Relaxed point defects in CuAlZn2S4 (I-42m)

Each is one defect in a periodic cell, named by the atoms that it adds and removes. Nearby atoms may have rearranged, and its site needn't be the most stable one. Unless it was free, the lattice is the bulk crystal's, which may come from another functional.

One S vacancy (Al6Cu6S23Zn12, charge +2), relaxed in r2SCAN:
47
Lattice="2.6712 -8.0135 -5.3151 2.6712 8.0135 -5.3151 8.0135 -2.6712 5.3151" pbc="T T T"
Zn 5.294 -2.671 -8.075
Zn 8.309 -0.372 -7.609
Zn 4.975 2.965 -7.602
S 4.009 -3.989 -6.608
S 6.581 -1.372 -6.611
S 3.988 1.229 -6.62
Al 5.763 -4.93 -5.697
Cu 2.695 2.676 -5.363
Cu 7.955 -2.73 -5.335
Cu 2.689 -2.617 -5.292
Al 5.337 -0.008 -5.288
Al 10.698 -0.009 -5.266
Cu 8.025 2.669 -5.299
Al 5.344 5.366 -5.268
S 9.34 -1.342 -4.057
S 6.691 1.287 -4.058
S 11.947 -4.036 -4.049
S 4.017 -1.296 -3.998
S 4.029 4.014 -4.034
S 6.645 -4.037 -3.917
Zn 10.607 -2.709 -2.693
Zn 2.651 0.045 -2.684
Zn 8.021 -0.021 -2.657
Zn 5.411 2.65 -2.726
Zn 8.067 -5.404 -2.647
Zn 5.296 -2.613 -2.618
S 9.347 -9.284 -1.296
S 6.711 -6.696 -1.257
S 9.323 -4.013 -1.283
S 1.399 -1.338 -1.295
S 6.698 -1.348 -1.287
S 4.044 1.347 -1.307
S 9.343 1.356 -1.321
S 6.691 3.992 -1.317
S 3.995 -3.975 -1.245
Cu 10.367 5.023 -0.349
Al 8.02 -2.666 -0.015
Cu 5.399 0.012 0.009
Al 7.996 2.642 -0.037
S 9.357 -6.677 1.286
S 6.698 -3.977 1.266
S 4.019 -1.322 1.283
S 9.347 -1.339 1.256
S 6.721 1.341 1.29
Zn 7.995 -5.302 2.642
Zn 5.381 -2.683 2.649
Zn 8.049 -0.021 2.619

One S vacancy (Al6Cu6S23Zn12, charge -2), loosely relaxed in r2SCAN:
47
Lattice="2.6712 -8.0135 -5.3151 2.6712 8.0135 -5.3151 8.0135 -2.6712 5.3151" pbc="T T T"
Cu 5.308 0.214 -10.252
Zn 5.187 1.9 -8.505
Zn 5.381 -2.708 -7.836
S 6.692 -1.189 -6.718
S 3.967 1.299 -6.511
S 4.16 -4.156 -6.447
Cu 8.024 -2.497 -5.392
Cu 2.728 -2.759 -5.266
Al 5.359 -0.047 -5.342
Cu 2.644 2.691 -5.255
Al 5.595 -5.521 -5.116
S 6.701 1.29 -4.06
S 11.957 -4.137 -3.953
S 6.814 -3.903 -4.038
S 4.061 -1.339 -3.986
S 9.437 -1.306 -4.008
S 4.041 4.047 -4.027
Zn 4.82 -7.306 -3.61
Zn 8.032 -0.025 -2.668
Zn 5.422 2.701 -2.731
Zn 7.973 -5.353 -2.625
Zn 5.351 -2.758 -2.615
Zn 10.695 -2.713 -2.593
Zn 2.707 -0.008 -2.613
S 6.636 -6.723 -1.371
S 3.915 -4.061 -1.383
S 4.145 1.348 -1.385
S 6.739 -1.385 -1.272
S 9.323 1.367 -1.282
S 6.724 4.014 -1.286
S 9.339 -9.316 -1.231
S 9.349 -4.043 -1.225
S 1.313 -1.258 -1.188
Cu 5.359 -5.306 -0.067
Al 2.713 -2.691 -0.053
Al 7.975 -7.919 -0.031
Al 8.03 -2.7 0.034
Cu 5.342 -0.056 0.024
Al 7.98 2.645 0.024
S 9.339 -6.745 1.342
S 6.674 -3.965 1.322
S 9.32 -1.372 1.339
S 3.867 -1.304 1.279
S 6.706 1.311 1.336
Zn 5.293 -2.551 2.643
Zn 8.052 -5.311 2.687
Zn 8.071 0.022 2.764

One S vacancy (Al6Cu6S23Zn12, charge +1, atomic moments summing to 0.4 μB), relaxed in r2SCAN:
47
Lattice="2.6712 -8.0135 -5.3151 2.6712 8.0135 -5.3151 8.0135 -2.6712 5.3151" pbc="T T T"
Zn 5.331 -2.727 -7.988
Zn 8.198 -0.183 -7.804
Zn 5.114 2.891 -7.751
S 4.044 -4.046 -6.575
S 6.63 -1.32 -6.636
S 4.022 1.282 -6.622
Al 5.309 -5.406 -5.251
Cu 8.009 -2.656 -5.336
Cu 2.712 -2.642 -5.335
Al 5.36 0.007 -5.301
Al 10.689 0.003 -5.302
Cu 2.685 2.67 -5.333
Cu 8.018 2.67 -5.309
Al 5.346 5.352 -5.297
S 11.982 -4.059 -4.01
S 6.665 -4.032 -4.047
S 4.04 -1.304 -4.03
S 9.365 -1.305 -4.036
S 6.665 1.327 -4.027
S 4.043 4.017 -4.036
Zn 8.043 -5.326 -2.697
Zn 5.377 -2.654 -2.693
Zn 10.655 -2.682 -2.687
Zn 2.702 0.036 -2.672
Zn 8.014 0.01 -2.654
Zn 5.344 2.669 -2.641
S 9.347 -9.293 -1.297
S 6.715 -6.671 -1.294
S 4.016 -3.964 -1.288
S 9.341 -3.991 -1.299
S 1.393 -1.345 -1.307
S 6.705 -1.35 -1.3
S 3.988 1.362 -1.276
S 9.348 1.363 -1.306
S 6.707 3.998 -1.296
Cu 10.407 5.055 -0.288
Al 8.029 -2.661 -0.019
Cu 5.373 0.021 -0.026
Al 8.006 2.653 -0.016
S 9.349 -6.668 1.264
S 6.7 -3.971 1.266
S 9.342 -1.352 1.276
S 4.018 -1.338 1.267
S 6.711 1.343 1.285
Zn 7.996 -5.31 2.642
Zn 8.061 0.02 2.645
Zn 5.368 -2.68 2.659

One S vacancy (Al6Cu6S23Zn12, charge -1, atomic moments summing to 0.5 μB), loosely relaxed in r2SCAN:
47
Lattice="2.6712 -8.0135 -5.3151 2.6712 8.0135 -5.3151 8.0135 -2.6712 5.3151" pbc="T T T"
Zn 5.332 2.131 -8.389
Zn 5.373 -2.716 -7.864
S 6.702 -1.186 -6.732
S 3.993 1.31 -6.579
S 4.109 -4.154 -6.48
Cu 7.981 -2.572 -5.385
Al 5.352 -0.021 -5.35
Cu 2.697 -2.737 -5.291
Cu 2.67 2.682 -5.294
Al 5.426 -5.576 -5.146
Cu 2.866 -7.678 -4.887
S 6.703 -4 -4.059
S 12.036 -4.052 -3.978
S 4.048 -1.329 -4.021
S 9.368 -1.304 -4.028
S 6.672 1.307 -4.049
S 4.041 4.028 -4.018
Zn 4.961 -7.555 -3.246
Zn 7.999 -0.003 -2.656
Zn 5.391 2.688 -2.677
Zn 7.987 -5.336 -2.646
Zn 5.329 -2.746 -2.643
Zn 10.68 -2.686 -2.641
Zn 2.694 -0.019 -2.634
S 6.613 -6.721 -1.408
S 3.893 -4.072 -1.413
S 9.347 -4.019 -1.263
S 6.709 -1.393 -1.289
S 4.078 1.325 -1.334
S 9.331 1.372 -1.289
S 6.727 4.014 -1.276
S 9.374 -9.324 -1.201
S 1.327 -1.259 -1.174
Cu 5.326 -5.316 -0.077
Al 7.95 -7.958 -0.048
Al 2.703 -2.706 -0.044
Al 8.021 -2.694 0.016
Cu 5.363 -0.041 0.031
Al 8.029 2.682 0.027
S 9.311 -6.74 1.303
S 6.674 -3.983 1.299
S 9.331 -1.372 1.31
S 3.909 -1.324 1.287
S 6.727 1.349 1.323
Zn 8.049 -5.306 2.69
Zn 5.337 -2.589 2.667
Zn 8.046 0.005 2.72

One S vacancy (Al6Cu6S23Zn12, charge -3, atomic moments summing to 0.4 μB), loosely relaxed in r2SCAN:
47
Lattice="2.6712 -8.0135 -5.3151 2.6712 8.0135 -5.3151 8.0135 -2.6712 5.3151" pbc="T T T"
Cu 5.308 0.2 -10.294
Zn 5.338 1.943 -8.404
Zn 5.375 -2.695 -7.84
S 6.679 -1.217 -6.684
S 4.139 -4.146 -6.478
S 3.943 1.284 -6.495
Cu 8.027 -2.526 -5.37
Cu 2.72 -2.756 -5.267
Al 5.348 -0.052 -5.342
Al 5.534 -5.553 -5.129
S 6.715 1.28 -4.076
S 11.936 -4.141 -3.958
S 6.808 -3.931 -4.042
S 4.058 -1.348 -3.979
S 9.439 -1.309 -4.002
S 4.04 4.068 -4.028
Zn 4.652 -7.269 -3.737
Zn 5.431 2.703 -2.765
Zn 8.028 -0.032 -2.67
Zn 7.951 -5.372 -2.618
Zn 5.347 -2.788 -2.623
Zn 10.695 -2.711 -2.593
Zn 2.715 -0.004 -2.604
S 4.158 1.373 -1.414
S 6.675 -6.733 -1.318
S 3.926 -3.997 -1.304
S 6.733 -1.391 -1.273
S 9.313 1.367 -1.29
S 6.724 4.014 -1.304
S 9.346 -9.34 -1.235
S 9.341 -4.044 -1.227
S 1.318 -1.281 -1.231
Cu 5.384 -5.303 -0.066
Al 8.017 -7.933 -0.012
Al 8.028 -2.701 0.036
Al 2.724 -2.622 -0.013
Cu 5.318 -0.048 0.01
Al 7.969 2.646 0.016
Cu 10.656 0.04 0.054
S 6.697 -3.977 1.331
S 9.319 -1.367 1.336
S 3.866 -1.248 1.331
S 6.698 1.311 1.325
S 9.377 -6.777 1.355
Zn 5.301 -2.545 2.621
Zn 8.104 -5.343 2.676
Zn 8.051 0.015 2.759

One Zn vacancy (Al6Cu6S24Zn11, charge -2), relaxed in r2SCAN:
47
Lattice="2.6712 -8.0135 -5.3151 2.6712 8.0135 -5.3151 8.0135 -2.6712 5.3151" pbc="T T T"
Zn 5.36 -2.652 -7.968
S 4.047 -4.022 -6.612
S 6.662 -1.297 -6.597
S 4.081 1.353 -6.627
Cu 2.711 -7.98 -5.289
Al 5.303 -5.397 -5.282
Cu 8.015 -2.666 -5.315
Al 5.28 0.026 -5.349
Cu 2.712 2.629 -5.331
S 3.99 -6.604 -4.007
S 6.651 -4.032 -4.045
S 11.989 -4.022 -4.024
S 4.036 -1.338 -4.023
S 9.377 -1.314 -4.032
S 6.663 1.289 -4.03
S 4.029 4.042 -4.03
Zn 5.273 -7.944 -2.717
Zn 2.676 -0.031 -2.661
Zn 8.024 -0.013 -2.658
Zn 5.344 2.664 -2.696
Zn 7.978 -5.334 -2.647
Zn 5.28 -2.745 -2.607
Zn 10.744 -2.597 -2.594
S 9.317 -9.316 -1.28
S 6.675 -6.701 -1.294
S 3.939 -4.023 -1.314
S 9.33 -3.978 -1.305
S 1.354 -1.362 -1.286
S 6.7 -1.37 -1.292
S 3.995 1.364 -1.309
S 9.338 1.361 -1.289
S 6.704 3.982 -1.303
Al 8.033 -7.95 0.034
Cu 10.643 -5.375 0.025
Cu 5.312 -5.297 -0.014
Al 2.722 -2.705 -0.048
Al 8.009 -2.688 0.003
Cu 5.34 -0.004 0.001
Al 8.024 2.673 -0.003
S 9.358 -6.754 1.31
S 6.701 -3.982 1.313
S 9.318 -1.364 1.296
S 3.967 -1.346 1.295
S 6.701 1.364 1.297
Zn 8.091 -5.4 2.598
Zn 5.344 -2.638 2.649
Zn 8.018 -0.002 2.684

One Zn vacancy (Al6Cu6S24Zn11, charge -1, atomic moments summing to 0.8 μB), relaxed in r2SCAN:
47
Lattice="2.6712 -8.0135 -5.3151 2.6712 8.0135 -5.3151 8.0135 -2.6712 5.3151" pbc="T T T"
Zn 5.363 -2.651 -7.963
S 4.047 -4.025 -6.608
S 6.673 -1.302 -6.601
S 4.075 1.356 -6.618
Al 5.299 0.02 -5.355
Cu 2.719 -7.996 -5.297
Al 5.318 -5.392 -5.285
Cu 8.012 -2.667 -5.311
Cu 2.706 2.624 -5.335
S 3.988 -6.618 -4.027
S 6.651 -4.031 -4.035
S 11.992 -4.026 -4.022
S 4.035 -1.332 -4.03
S 9.383 -1.322 -4.027
S 6.654 1.296 -4.027
S 4.026 4.041 -4.027
Zn 5.273 -7.95 -2.714
Zn 7.982 -5.339 -2.652
Zn 2.689 -0.022 -2.658
Zn 8.028 -0.013 -2.662
Zn 5.339 2.669 -2.682
Zn 5.286 -2.74 -2.608
Zn 10.747 -2.602 -2.594
S 9.322 -9.321 -1.289
S 6.681 -6.704 -1.292
S 3.936 -4.018 -1.306
S 9.329 -3.981 -1.299
S 1.363 -1.36 -1.286
S 6.696 -1.361 -1.302
S 4 1.359 -1.303
S 9.334 1.363 -1.285
S 6.696 3.985 -1.299
Al 8.034 -7.97 0.033
Cu 10.633 -5.37 0.017
Cu 5.302 -5.304 -0.029
Al 2.723 -2.695 -0.023
Al 8.003 -2.676 -0.005
Cu 5.345 -0.007 0
Al 8.012 2.677 0
S 9.355 -6.73 1.3
S 6.691 -3.98 1.298
S 9.324 -1.368 1.291
S 3.972 -1.337 1.301
S 6.702 1.362 1.298
Zn 8.072 -5.39 2.615
Zn 5.327 -2.645 2.654
Zn 8.018 0.002 2.677

One Al vacancy (Al5Cu6S24Zn12, charge -3), relaxed in r2SCAN:
47
Lattice="2.6712 -8.0135 -5.3151 2.6712 8.0135 -5.3151 8.0135 -2.6712 5.3151" pbc="T T T"
Cu 5.331 0.008 -10.603
Zn 5.459 -2.61 -7.934
Zn 7.945 -0.095 -7.921
Zn 5.26 2.604 -7.909
S 4.037 -4.008 -6.613
S 6.633 -1.285 -6.585
S 4.055 1.287 -6.58
Cu 7.966 -2.637 -5.386
Cu 2.712 2.63 -5.382
Al 5.34 -5.337 -5.325
Al 10.643 0.007 -5.311
Al 5.347 5.294 -5.316
Cu 2.702 -2.626 -5.248
Cu 8 2.644 -5.225
S 4.049 -1.286 -4.052
S 6.638 1.289 -4.062
S 4.043 -6.646 -4.027
S 6.647 -4.024 -4.035
S 11.988 -4.034 -4.011
S 9.351 -1.32 -4.044
S 4.028 4.004 -4.032
Zn 7.991 -5.321 -2.663
Zn 5.234 -2.614 -2.715
Zn 2.738 -0.093 -2.712
Zn 7.946 0.084 -2.734
Zn 5.429 2.598 -2.732
Zn 7.99 5.326 -2.665
Zn 10.745 -2.555 -2.612
Zn 10.7 2.655 -2.641
S 9.312 -9.32 -1.296
S 6.692 -6.692 -1.311
S 4 -4.007 -1.288
S 9.335 -3.984 -1.31
S 1.354 -1.359 -1.259
S 6.715 -1.367 -1.305
S 3.978 1.37 -1.302
S 9.328 1.356 -1.277
S 6.7 3.985 -1.277
Al 8.04 -2.657 -0.019
Cu 5.358 0.008 -0.03
Al 8.034 2.69 -0.006
S 9.314 -6.701 1.266
S 6.735 -3.967 1.295
S 3.998 -1.364 1.257
S 9.33 -1.354 1.299
S 6.712 1.365 1.288
Zn 8.042 0.008 2.67

One Al vacancy (Al5Cu6S24Zn12, charge -2, atomic moments summing to 0.8 μB), loosely relaxed in r2SCAN:
47
Lattice="2.6712 -8.0135 -5.3151 2.6712 8.0135 -5.3151 8.0135 -2.6712 5.3151" pbc="T T T"
Cu 5.333 0.006 -10.606
Zn 5.433 -2.625 -7.941
Zn 7.955 -0.065 -7.929
Zn 5.291 2.629 -7.939
S 4.036 -4.009 -6.609
S 6.644 -1.301 -6.603
S 4.037 1.318 -6.621
Cu 7.975 -2.627 -5.387
Cu 2.713 2.615 -5.377
Al 5.347 -5.341 -5.329
Al 10.656 0.002 -5.312
Al 5.35 5.309 -5.32
Cu 2.699 -2.617 -5.245
Cu 7.982 2.648 -5.239
S 6.644 1.288 -4.061
S 4.042 -6.646 -4.03
S 6.649 -4.022 -4.034
S 11.99 -4.034 -4.009
S 4.05 -1.299 -4.048
S 9.353 -1.318 -4.034
S 4.033 4.007 -4.032
Zn 7.985 -5.329 -2.657
Zn 5.258 -2.61 -2.705
Zn 2.741 -0.09 -2.709
Zn 7.946 0.077 -2.727
Zn 5.427 2.591 -2.727
Zn 7.994 5.337 -2.666
Zn 10.725 -2.593 -2.618
Zn 10.704 2.665 -2.636
S 9.318 -9.322 -1.294
S 6.694 -6.695 -1.297
S 4 -3.999 -1.295
S 9.328 -3.988 -1.306
S 1.356 -1.351 -1.262
S 6.719 -1.359 -1.302
S 9.336 1.349 -1.274
S 3.983 1.364 -1.304
S 6.697 3.987 -1.28
Al 8.025 -2.664 -0.014
Cu 5.353 0.002 -0.024
Al 8.026 2.681 0.01
S 9.32 -6.693 1.269
S 6.723 -3.977 1.304
S 3.991 -1.356 1.268
S 9.322 -1.362 1.304
S 6.703 1.361 1.296
Zn 8.036 0.01 2.676

One interstitial S atom (Al6Cu6S25Zn12, charge -2), loosely relaxed in r2SCAN:
49
Lattice="2.6712 -8.0135 -5.3151 2.6712 8.0135 -5.3151 8.0135 -2.6712 5.3151" pbc="T T T"
Zn 5.377 2.529 -7.962
Zn 8.094 -0.113 -7.842
Zn 5.533 -2.922 -7.658
S 4.002 1.266 -6.565
S 6.668 -1.342 -6.481
S 4.193 -4.213 -6.217
Al 5.291 -0.034 -5.261
Cu 8.086 2.514 -5.34
Al 5.341 5.27 -5.342
Cu 2.676 -2.832 -5.193
Cu 8.021 -2.699 -5.18
Al 10.837 -0.545 -5.232
Al 5.512 -5.5 -5.101
S 11.586 -2.781 -4.689
S 4.016 3.993 -4.058
S 3.989 -1.344 -3.973
S 6.588 1.331 -4.015
S 4.14 -6.821 -3.92
S 6.748 -4.106 -3.848
S 9.134 -1.235 -3.803
S 11.546 -5.368 -3.275
Zn 5.321 -2.736 -2.663
Zn 2.571 0.047 -2.709
Zn 10.682 2.519 -2.711
Zn 5.316 2.697 -2.661
Zn 10.592 -2.736 -2.614
Zn 8.075 -5.548 -2.548
Zn 7.881 0.125 -2.517
S 9.556 -9.074 -1.714
S 1.376 -1.45 -1.37
S 3.941 1.322 -1.375
S 6.622 4.12 -1.402
S 4.006 -4.087 -1.279
S 6.635 -1.419 -1.263
S 9.328 -4.086 -1.178
S 9.226 1.507 -1.248
S 6.822 -6.942 -1.149
Cu 0.247 0.197 -0.308
Cu 5.154 -0.119 -0.095
Cu 10.645 0.069 -0.093
Al 7.994 -2.71 0.003
Al 7.971 3 0.063
S 6.373 1.435 0.946
S 9.309 -1.315 1.188
S 9.312 -6.931 1.313
S 6.71 -4.068 1.271
S 3.939 -1.433 1.269
Zn 8.087 0.462 2.298
Zn 5.463 -2.617 2.61

One interstitial S atom (Al6Cu6S25Zn12, charge -1, atomic moments summing to 0.7 μB), loosely relaxed in r2SCAN:
49
Lattice="2.6712 -8.0135 -5.3151 2.6712 8.0135 -5.3151 8.0135 -2.6712 5.3151" pbc="T T T"
Zn 8.078 -0.094 -7.884
Zn 5.364 2.558 -7.944
Zn 5.573 -2.877 -7.739
S 4.003 1.249 -6.579
S 6.703 -1.349 -6.499
S 4.131 -4.196 -6.383
Al 10.754 -0.378 -5.257
Al 5.312 -0.055 -5.283
Cu 8.047 2.552 -5.309
Al 5.342 5.277 -5.341
Al 5.444 -5.5 -5.183
Cu 2.642 -2.808 -5.248
Cu 8.014 -2.723 -5.189
S 11.682 -2.904 -4.804
S 4.009 3.974 -4.068
S 4.012 -1.387 -4.016
S 6.607 1.288 -4.01
S 4.102 -6.782 -3.946
S 6.703 -4.133 -3.914
S 9.193 -1.287 -3.842
S 11.571 -4.946 -3.191
Zn 5.335 -2.748 -2.653
Zn 2.641 -0.005 -2.723
Zn 10.672 2.537 -2.705
Zn 5.314 2.65 -2.676
Zn 8.048 -5.502 -2.551
Zn 10.62 -2.745 -2.604
Zn 7.92 0.074 -2.534
S 9.445 -9.126 -1.64
S 1.394 -1.454 -1.389
S 6.582 4.035 -1.365
S 4.003 -4.076 -1.274
S 6.633 -1.407 -1.259
S 3.973 1.294 -1.341
S 6.761 -6.878 -1.172
S 9.255 -4.054 -1.154
S 9.256 1.465 -1.222
Cu 0.286 0.237 -0.373
Cu 10.638 0.005 -0.063
Al 7.948 -2.698 0.049
Cu 5.24 -0.068 -0.015
Al 8.004 2.938 0.054
S 6.542 1.379 1.097
S 9.309 -1.34 1.248
S 9.318 -6.897 1.306
S 6.672 -4.058 1.316
S 3.946 -1.428 1.273
Zn 8.126 0.347 2.451
Zn 5.365 -2.68 2.655

One interstitial Al atom (Al7Cu6S24Zn12, charge +3), loosely relaxed in r2SCAN:
49
Lattice="2.6712 -8.0135 -5.3151 2.6712 8.0135 -5.3151 8.0135 -2.6712 5.3151" pbc="T T T"
Zn 5.37 -2.636 -7.979
Zn 7.996 -0.04 -8.005
Zn 5.372 2.636 -7.95
S 4.103 -3.987 -6.567
S 6.647 -1.294 -6.607
S 3.991 1.344 -6.605
Al 5.32 0.018 -5.357
Cu 2.69 -7.981 -5.297
Al 5.36 -5.356 -5.276
Cu 2.684 -2.723 -5.279
Cu 7.99 -2.628 -5.332
Al 10.686 -0.025 -5.315
Cu 2.671 2.688 -5.314
Al 5.343 5.329 -5.322
S 3.99 -1.285 -4.052
S 6.596 1.367 -4.072
S 4.042 -6.662 -4.019
S 6.692 -4.004 -4.031
S 12.033 -3.967 -4.001
S 9.388 -1.36 -4.043
S 3.997 4.044 -4.04
Zn 8.002 0.026 -2.956
Zn 5.166 -2.795 -2.822
Zn 5.322 2.716 -2.682
Zn 10.695 -2.658 -2.636
Zn 7.828 -5.26 -2.51
Zn 2.839 -0.109 -2.479
S 9.306 -9.377 -1.276
S 6.675 -6.766 -1.293
S 9.382 -4.074 -1.311
S 4.006 -3.993 -1.28
S 6.809 -1.385 -1.291
S 1.338 -1.342 -1.271
S 4.04 1.39 -1.272
S 9.224 1.392 -1.296
S 6.649 4.065 -1.337
Cu 5.354 -5.384 -0.041
Al 8.022 -2.905 0.001
Cu 5.35 0 0.005
Al 8.021 0.003 0.001
Al 8.001 2.921 -0.012
S 9.362 -6.763 1.286
S 6.663 -4.071 1.312
S 3.998 -1.356 1.253
S 9.235 -1.381 1.288
S 6.804 1.38 1.285
Zn 8.203 -5.271 2.522
Zn 5.332 -2.648 2.616
Zn 8.025 0.019 2.957

S in place of one Cu atom (Al6Cu5S25Zn12, charge +1), loosely relaxed in r2SCAN:
48
Lattice="2.6712 -8.0135 -5.3151 2.6712 8.0135 -5.3151 8.0135 -2.6712 5.3151" pbc="T T T"
Zn 5.304 -2.667 -8.022
Zn 8.048 -0.141 -7.918
Zn 5.188 2.688 -7.908
S 4.015 -3.996 -6.614
S 6.632 -1.345 -6.62
S 3.981 1.271 -6.596
Al 5.413 -5.264 -5.41
Cu 8.007 -2.654 -5.313
Al 5.351 -0.006 -5.321
Cu 8.007 2.662 -5.259
Al 10.554 0.076 -5.224
Al 5.42 5.214 -5.249
S 4.063 -6.596 -4.084
S 4.047 -1.334 -4.053
S 11.915 -4.083 -3.989
S 6.66 -4.017 -4.025
S 9.326 -1.318 -3.984
S 6.648 1.296 -4.006
S 4.024 3.982 -4.006
Zn 7.993 -5.351 -2.658
Zn 5.325 -2.684 -2.662
Zn 10.642 -2.74 -2.655
Zn 2.745 0.031 -2.725
Zn 7.975 -0.017 -2.611
Zn 10.642 2.641 -2.601
Zn 5.368 2.669 -2.633
Zn 8.019 5.317 -2.605
S 1.586 -1.512 -1.365
S 9.207 -9.094 -1.331
S 6.617 -6.685 -1.306
S 4.005 -4.079 -1.316
S 9.285 -4.016 -1.265
S 6.661 -1.388 -1.271
S 4.012 1.341 -1.294
S 9.305 1.336 -1.254
S 6.692 4.002 -1.271
S 0.455 0.479 -0.423
Cu 10.674 -5.338 0.005
Al 7.989 -2.687 0.015
Cu 5.321 -0.031 0.001
Cu 10.67 -0.026 0.017
Al 7.979 2.662 0.03
S 9.297 -6.673 1.298
S 6.697 -3.991 1.349
S 4.01 -1.397 1.302
S 9.303 -1.373 1.305
S 6.631 1.347 1.267
Zn 8.04 0.097 2.587

S in place of one Zn atom (Al6Cu6S25Zn11, charge +2), loosely relaxed in r2SCAN:
48
Lattice="2.6712 -8.0135 -5.3151 2.6712 8.0135 -5.3151 8.0135 -2.6712 5.3151" pbc="T T T"
Zn 5.318 -2.67 -7.964
S 5.336 2.559 -8.014
Zn 8.059 -0.045 -7.919
S 4.004 -4.019 -6.608
S 6.658 -1.322 -6.606
S 3.994 1.31 -6.528
Al 5.371 -5.288 -5.36
Al 10.664 -0.031 -5.36
Cu 8.018 -2.669 -5.305
Al 5.404 -0.033 -5.259
Cu 2.667 2.649 -5.302
Al 5.292 5.35 -5.266
S 4.033 -6.731 -4.084
S 6.653 -4.027 -4.019
S 12.003 -4.024 -4.03
S 4.014 -1.307 -4.025
S 9.375 -1.301 -4.023
S 6.673 1.325 -4.013
S 4.01 4.013 -3.997
Zn 8.03 -5.349 -2.68
Zn 5.356 -2.653 -2.686
Zn 10.664 -2.69 -2.704
Zn 2.683 0.027 -2.652
Zn 8.004 -0.008 -2.645
Zn 5.355 2.67 -2.633
Zn 10.647 2.684 -2.628
Zn 7.992 5.332 -2.65
S 9.342 -9.335 -1.306
S 6.696 -6.678 -1.291
S 9.333 -3.974 -1.304
S 1.363 -1.356 -1.301
S 6.677 -1.359 -1.287
S 9.333 1.345 -1.286
S 3.987 1.354 -1.272
S 6.694 3.992 -1.277
S 4.025 -3.991 -1.221
Cu 5.352 -5.306 0.004
Cu 10.661 -5.313 -0.015
Al 8.006 -2.668 -0.008
Cu 0.018 -0.012 -0.012
Cu 5.351 0.005 0.007
Al 8.007 2.668 -0.002
S 9.309 -6.607 1.191
S 6.695 -3.989 1.292
S 3.988 -1.357 1.276
S 9.328 -1.359 1.287
S 6.695 1.355 1.28
Zn 8.005 0.013 2.634

S in place of one Zn atom (Al6Cu6S25Zn11, charge +1, atomic moments summing to 0.8 μB), relaxed in r2SCAN:
48
Lattice="2.6712 -8.0135 -5.3151 2.6712 8.0135 -5.3151 8.0135 -2.6712 5.3151" pbc="T T T"
S 4.888 2.272 -8.403
Zn 5.351 -2.658 -7.961
Zn 8.054 -0.029 -7.937
S 4.036 -4.013 -6.594
S 6.654 -1.291 -6.599
S 3.895 1.301 -6.516
Al 5.415 -5.307 -5.36
Cu 2.7 -2.639 -5.301
Cu 8.016 -2.648 -5.304
Al 5.377 0.021 -5.29
Al 10.651 -0.036 -5.341
Cu 2.65 2.697 -5.244
S 4.176 -6.771 -4.16
S 6.664 -4.004 -4.021
S 12.006 -4.021 -4.017
S 4.043 -1.284 -4.019
S 9.372 -1.315 -3.999
S 6.686 1.326 -4.008
S 4.042 4.049 -4.006
Zn 7.986 -5.348 -2.668
Zn 10.637 -2.733 -2.65
Zn 5.379 2.704 -2.656
Zn 5.324 -2.675 -2.632
Zn 2.699 0.028 -2.644
Zn 8.022 0.003 -2.63
Zn 10.664 2.714 -2.594
Zn 8.015 5.342 -2.647
S 9.343 -9.325 -1.292
S 6.689 -6.691 -1.279
S 4.025 -3.955 -1.251
S 9.304 -4.025 -1.262
S 1.391 -1.357 -1.292
S 6.707 -1.347 -1.285
S 4.045 1.369 -1.308
S 9.335 1.372 -1.27
S 6.707 4.014 -1.27
Cu 5.315 -5.282 -0.01
Al 2.72 -2.674 0.015
Al 8.01 -2.661 0.003
Cu 0.031 -0.017 -0.016
Cu 5.37 0.004 0.013
Al 8.005 2.684 0.012
S 9.299 -6.645 1.238
S 6.707 -3.994 1.298
S 9.315 -1.359 1.318
S 4.022 -1.345 1.303
S 6.701 1.37 1.303
Zn 8.015 0.024 2.666

S in place of one Al atom (Al5Cu6S25Zn12, charge +1), relaxed in r2SCAN:
48
Lattice="2.6712 -8.0135 -5.3151 2.6712 8.0135 -5.3151 8.0135 -2.6712 5.3151" pbc="T T T"
Cu 5.339 -0.001 -10.616
Zn 5.319 -2.695 -7.982
S 4.018 -4.037 -6.605
S 6.76 -1.414 -6.641
S 3.95 1.42 -6.628
S 5.329 0.004 -5.352
Al 5.336 -5.36 -5.321
Cu 8.038 -2.691 -5.332
Al 10.685 -0.012 -5.32
S 4.028 -6.669 -4.012
S 6.662 -4.049 -4.037
S 11.999 -4.024 -4.012
S 3.932 -1.414 -3.988
S 9.366 -1.321 -4.026
S 6.737 1.406 -4.012
S 4.028 4.03 -4.035
Zn 5.38 -8 -2.67
Zn 8.014 -5.355 -2.661
Zn 2.71 -5.311 -2.675
Zn 5.375 -2.698 -2.657
Zn 10.66 -2.689 -2.662
Zn 2.631 0.016 -2.655
Zn 8.024 -0.018 -2.65
Zn 5.312 2.682 -2.646
Zn 10.684 2.684 -2.643
S 9.333 -9.338 -1.279
S 6.704 -6.695 -1.282
S 3.994 -3.973 -1.285
S 9.326 -3.994 -1.29
S 1.346 -1.346 -1.281
S 6.691 -1.349 -1.303
S 3.982 1.341 -1.304
S 9.319 1.366 -1.295
S 6.708 3.978 -1.301
Cu 10.663 -5.367 0.027
Cu 5.362 -5.321 0.018
Al 2.672 -2.656 -0.001
Al 8.009 -2.665 -0.014
Cu 5.346 0.003 -0.002
Cu 10.661 0.019 -0.009
Al 8.007 2.668 0.016
S 9.31 -6.708 1.304
S 6.707 -3.973 1.296
S 3.999 -1.356 1.284
S 9.31 -1.345 1.283
S 6.693 1.352 1.291
Zn 5.348 -2.659 2.661
Zn 7.99 -0.003 2.664
